Relaxed crystal structures

Zr3Rh4Ga8 (Fm-3m), relaxed in r2SCAN:
{"group": "Fm-3m", "cell": {"a": 12.39}, "sites": [["Zr", "24e", 0.2849, 0, 0], ["Rh", "4a", 0, 0, 0], ["Rh", "4b", 0.5, 0.5, 0.5], ["Rh", "24d", 0, 0.25, 0.25], ["Ga", "32f", 0.1248, 0.1248, 0.1248], ["Ga", "32f", 0.3439, 0.3439, 0.3439]]}

Zr6PtGa (Pm-3), relaxed in r2SCAN:
{"group": "Pm-3", "cell": {"a": 5.463}, "sites": [["Zr", "6f", 0.246, 0, 0.5], ["Pt", "1a", 0, 0, 0], ["Ga", "1b", 0.5, 0.5, 0.5]]}

Zr3Nb2Ga3 (P63/mcm), relaxed in r2SCAN:
{"group": "P6_3/mcm", "cell": {"a": 7.985, "c": 5.47}, "sites": [["Zr", "6g", 0.249, 0, 0.25], ["Nb", "4d", "1/3", "2/3", 0], ["Ga", "6g", 0.6036, 0, 0.25]]}

Zr6PtGa (P4/mmm), relaxed in r2SCAN:
{"group": "P4/mmm", "cell": {"a": 4.286, "c": 8.859}, "sites": [["Pt", "1a", 0, 0, 0], ["Ga", "1b", 0, 0, 0.5], ["Zr", "1c", 0.5, 0.5, 0], ["Zr", "1d", 0.5, 0.5, 0.5], ["Zr", "4i", 0, 0.5, 0.2516]]}
